Relaxed structures from a DFT study of HNEtMe adsorbed on bare monoclinic ZrO2(-111)

They can include metastable forms and reference structures, such as a clean host or a free molecule. Learned potentials proposed many of the starting structures, and made any amorphous part.

A slab (C3H9NO72Zr36), relaxed in r2SCAN+rVV10 with the first 36 atoms held:
121
Lattice="11.9703 0 0 -4.9808 11.1149 0 0 0 30" pbc="T T F"
O 8.003 3.232 5
O 2.352 6.937 5
O -3.298 10.642 5
O 10.682 0.442 5.446
O 5.032 4.147 5.446
O -0.619 7.852 5.446
O 4.436 0.532 5.537
O -1.214 4.237 5.537
O 5.106 7.942 5.537
O 8.232 0.659 5.926
Zr 9.528 2.347 5.899
O 2.582 4.364 5.926
Zr 3.877 6.052 5.899
O -3.069 8.069 5.926
Zr -1.773 9.757 5.899
O 1.8 2.027 6.142
O 8.12 5.732 6.142
O 2.47 9.437 6.142
Zr 3.832 2.599 6.155
Zr -1.819 6.304 6.155
Zr 4.501 10.009 6.155
Zr 6.307 0.128 6.431
Zr 0.589 0.353 6.428
Zr 0.657 3.833 6.431
Zr 6.909 4.058 6.428
Zr 6.976 7.538 6.431
Zr 1.258 7.763 6.428
O 5.876 2.143 6.948
O 0.226 5.848 6.948
O 6.546 9.553 6.948
O -0.562 2.257 7.149
O 5.758 5.962 7.149
O 0.108 9.667 7.149
O 8.593 3.098 7.498
O 2.943 6.803 7.498
O -2.708 10.508 7.498
O 3.781 2.966 8.136
O -1.879 6.671 8.14
O 4.447 10.366 8.14
O 6.696 0.217 8.508
O 1.04 3.92 8.51
O 7.37 7.625 8.514
O 0.24 0.3 8.74
O 6.564 4.011 8.74
O 0.911 7.717 8.737
Zr 5.543 2.068 9.049
Zr 6.218 9.473 9.049
Zr -0.124 5.784 9.065
O 4.246 0.478 9.178
O -1.405 4.173 9.193
O 4.92 7.884 9.194
Zr -0.277 2.294 9.283
Zr 6.048 6.002 9.288
Zr 0.391 9.703 9.286
Zr 8.618 3.608 9.517
Zr 2.969 7.316 9.513
Zr -2.683 11.024 9.512
O 9.738 1.72 9.606
O 4.098 5.428 9.613
O -1.555 9.141 9.624
Zr 2.798 3.834 9.746
Zr 8.451 0.126 9.754
Zr -2.827 7.526 9.787
O 1.776 1.901 10.059
O 8.097 5.599 10.085
O 2.446 9.303 10.071
O 7.293 1.976 10.298
O 1.656 5.685 10.282
O -4 9.383 10.306
O 4.559 2.929 10.673
O -1.103 6.625 10.677
O 5.233 10.343 10.675
O -0.253 2.804 11.305
O 6.077 6.534 11.308
O 0.438 10.281 11.293
O -2.407 11.086 11.645
O 8.9 3.638 11.652
O 3.267 7.355 11.655
O 2.46 3.764 11.85
O 8.115 0.055 11.861
O -3.169 7.47 11.912
Zr 1.43 1.856 12.369
Zr 7.68 2.067 12.375
Zr 7.757 5.545 12.369
Zr 2.024 5.778 12.351
Zr 2.096 9.258 12.354
Zr -3.624 9.501 12.373
O 0.875 7.592 12.525
Zr 4.507 3.314 12.65
O 6.534 3.882 12.634
O 0.212 0.182 12.66
Zr 5.172 10.712 12.655
Zr -1.146 7.012 12.756
O 5.77 1.551 12.94
Zr -1.193 3.556 12.899
O 0.109 5.244 12.878
Zr 5.134 7.263 12.904
O 6.427 8.958 12.92
Zr -0.53 10.984 12.886
O 9.548 1.667 13.278
O 3.896 5.373 13.271
O -1.763 9.165 13.272
O 3.306 1.766 13.36
O -2.357 5.414 13.381
O 3.963 9.165 13.368
O 0.335 2.677 13.808
O 6.652 6.36 13.808
O 0.959 10.02 13.808
H 1.549 7.147 14.917
H 8.575 7.426 14.958
N -0.537 7.31 15.099
H -0.423 8.325 15.069
H 0.715 5.645 15.412
C 0.745 6.73 15.526
C -2.889 7.72 15.879
H -2.724 8.799 15.874
H -1.76 5.893 16.012
C -1.589 6.97 16.087
H 0.963 6.97 16.572
H 8.398 7.483 16.696
H -1.202 7.172 17.095

A slab (C3H9NO72Zr36), relaxed in r2SCAN+rVV10 with the first 36 atoms held:
121
Lattice="11.9703 0 0 -4.9808 11.1149 0 0 0 30" pbc="T T F"
O 8.003 3.232 5
O 2.352 6.937 5
O -3.298 10.642 5
O 10.682 0.442 5.446
O 5.032 4.147 5.446
O -0.619 7.852 5.446
O 4.436 0.532 5.537
O -1.214 4.237 5.537
O 5.106 7.942 5.537
O 8.232 0.659 5.926
Zr 9.528 2.347 5.899
O 2.582 4.364 5.926
Zr 3.877 6.052 5.899
O -3.069 8.069 5.926
Zr -1.773 9.757 5.899
O 1.8 2.027 6.142
O 8.12 5.732 6.142
O 2.47 9.437 6.142
Zr 3.832 2.599 6.155
Zr -1.819 6.304 6.155
Zr 4.501 10.009 6.155
Zr 6.307 0.128 6.431
Zr 0.589 0.353 6.428
Zr 0.657 3.833 6.431
Zr 6.909 4.058 6.428
Zr 6.976 7.538 6.431
Zr 1.258 7.763 6.428
O 5.876 2.143 6.948
O 0.226 5.848 6.948
O 6.546 9.553 6.948
O -0.562 2.257 7.149
O 5.758 5.962 7.149
O 0.108 9.667 7.149
O 8.593 3.098 7.498
O 2.943 6.803 7.498
O -2.708 10.508 7.498
O 3.776 2.954 8.14
O -1.869 6.669 8.136
O 4.441 10.374 8.139
O 6.699 0.215 8.514
O 1.045 3.921 8.509
O 7.36 7.625 8.51
O 0.243 0.308 8.736
O 6.559 4.005 8.74
O 0.914 7.715 8.74
Zr 5.547 2.063 9.049
Zr -0.108 5.773 9.049
Zr 6.197 9.488 9.063
O 4.252 0.473 9.197
O -1.404 4.183 9.183
O 4.915 7.878 9.196
Zr -0.28 2.292 9.287
Zr 6.042 5.998 9.283
Zr 0.398 9.706 9.289
Zr 8.617 3.614 9.511
Zr 2.967 7.314 9.518
Zr -2.681 11.021 9.514
O 9.744 1.731 9.621
O 4.086 5.424 9.606
O -1.552 9.132 9.611
Zr -2.852 7.538 9.746
Zr 8.473 0.116 9.785
Zr 2.8 3.831 9.756
O 1.774 1.893 10.075
O 8.096 5.605 10.058
O 2.447 9.304 10.087
O 7.3 1.973 10.302
O 1.642 5.681 10.299
O -3.993 9.39 10.281
O 4.561 2.934 10.675
O -1.089 6.636 10.674
O 5.223 10.335 10.671
O -0.241 2.856 11.301
O 6.063 6.503 11.306
O 0.424 10.232 11.313
O 8.892 3.675 11.644
O 3.248 7.342 11.654
O -2.381 11.059 11.654
O -3.189 7.466 11.85
O 8.134 0.059 11.909
O 2.459 3.758 11.863
Zr -3.624 9.481 12.35
Zr 1.423 1.843 12.36
Zr 7.67 2.092 12.372
Zr 7.747 5.559 12.37
Zr 2.027 5.772 12.376
Zr 2.104 9.253 12.379
O 0.215 0.174 12.541
O 0.883 7.585 12.647
Zr 4.497 3.302 12.655
O 6.528 3.887 12.661
Zr -1.144 7.015 12.651
Zr 5.173 10.705 12.75
O 5.75 1.549 12.915
Zr -1.21 3.571 12.889
O 0.115 5.249 12.934
Zr 5.125 7.256 12.899
O 6.428 8.942 12.864
Zr -0.518 10.968 12.908
O 9.509 1.764 13.295
O 3.895 5.37 13.28
O -1.755 9.077 13.274
O 3.288 1.755 13.371
O -2.347 5.469 13.362
O 3.967 9.117 13.384
O 0.274 2.6 13.816
O 6.654 6.38 13.809
O 1.006 10.075 13.814
H 11.062 0.938 14.902
N 5.783 11.081 15.025
H -4.155 10.572 15.077
H 8.684 0.172 15.251
H 6.708 9.263 15.549
C 6.898 10.335 15.621
C 4.57 11.055 15.876
H 4.436 10.025 16.214
H 9.71 1.937 16.672
H 7.063 10.605 16.667
C 9.611 0.913 17.039
H 8.695 0.855 17.629
H 10.45 0.707 17.705

A slab (C3H9NO72Zr36), relaxed in r2SCAN+rVV10 with the first 36 atoms held:
121
Lattice="11.9703 0 0 -4.9808 11.1149 0 0 0 30" pbc="T T F"
O 8.003 3.232 5
O 2.352 6.937 5
O -3.298 10.642 5
O 10.682 0.442 5.446
O 5.032 4.147 5.446
O -0.619 7.852 5.446
O 4.436 0.532 5.537
O -1.214 4.237 5.537
O 5.106 7.942 5.537
O 8.232 0.659 5.926
Zr 9.528 2.347 5.899
O 2.582 4.364 5.926
Zr 3.877 6.052 5.899
O -3.069 8.069 5.926
Zr -1.773 9.757 5.899
O 1.8 2.027 6.142
O 8.12 5.732 6.142
O 2.47 9.437 6.142
Zr 3.832 2.599 6.155
Zr -1.819 6.304 6.155
Zr 4.501 10.009 6.155
Zr 6.307 0.128 6.431
Zr 0.589 0.353 6.428
Zr 0.657 3.833 6.431
Zr 6.909 4.058 6.428
Zr 6.976 7.538 6.431
Zr 1.258 7.763 6.428
O 5.876 2.143 6.948
O 0.226 5.848 6.948
O 6.546 9.553 6.948
O -0.562 2.257 7.149
O 5.758 5.962 7.149
O 0.108 9.667 7.149
O 8.593 3.098 7.498
O 2.943 6.803 7.498
O -2.708 10.508 7.498
O 3.773 2.968 8.139
O -1.873 6.662 8.139
O 4.451 10.377 8.136
O 6.691 0.216 8.51
O 1.049 3.92 8.514
O 7.366 7.627 8.508
O 0.244 0.307 8.74
O 6.562 4.013 8.738
O 0.909 7.711 8.739
Zr -0.103 5.769 9.049
Zr 6.213 9.479 9.048
Zr 5.527 2.078 9.065
O 4.244 0.467 9.186
O -1.401 4.18 9.193
O 4.916 7.888 9.177
Zr -0.273 2.298 9.288
Zr 6.041 5.999 9.287
Zr 0.392 9.705 9.282
Zr 8.618 3.611 9.515
Zr 2.968 7.321 9.511
Zr -2.683 11.02 9.517
O 9.748 1.725 9.616
O 4.097 5.436 9.627
O -1.561 9.13 9.61
Zr 8.449 0.13 9.746
Zr 2.824 3.821 9.785
Zr -2.85 7.537 9.754
O 1.776 1.896 10.085
O 8.096 5.6 10.073
O 2.446 9.312 10.058
O 7.305 1.981 10.285
O 1.651 5.68 10.301
O -4.007 9.386 10.297
O 4.544 2.91 10.676
O -1.089 6.637 10.674
O 5.229 10.34 10.671
O -0.24 2.837 11.309
O 6.087 6.579 11.296
O 0.423 10.231 11.301
O 3.246 7.384 11.643
O -2.398 11.047 11.648
O 8.915 3.653 11.662
O 8.111 0.062 11.85
O 2.486 3.769 11.91
O -3.186 7.468 11.862
Zr 1.44 1.846 12.372
Zr 7.678 2.072 12.354
Zr 7.746 5.556 12.357
Zr 2.025 5.802 12.366
Zr 2.102 9.27 12.368
Zr -3.619 9.481 12.373
O 6.516 3.894 12.515
O 0.218 0.181 12.633
O 0.88 7.598 12.646
Zr 5.18 10.727 12.648
Zr -1.148 7.011 12.653
Zr 4.507 3.311 12.755
O 5.772 1.548 12.909
Zr -1.182 3.561 12.906
O 0.109 5.26 12.922
Zr 5.12 7.283 12.889
O 6.442 8.964 12.941
Zr -0.522 10.966 12.896
O 9.562 1.663 13.261
O 3.874 5.468 13.284
O -1.749 9.082 13.277
O 3.299 1.704 13.369
O -2.356 5.463 13.369
O 3.977 9.18 13.36
O 0.341 2.666 13.812
O 6.609 6.319 13.81
O 1.005 10.085 13.807
H 7.567 3.316 14.669
N 4.901 3.595 15.133
H 5.268 4.548 15.126
H 2.891 4.228 15.258
H 5.736 1.702 15.477
C 7.285 3.191 15.717
H 3.193 2.58 15.806
C 3.588 3.594 15.804
C 5.852 2.72 15.857
H 7.973 2.479 16.173
H 7.432 4.169 16.179
H 3.669 3.958 16.834
H 5.588 2.706 16.921
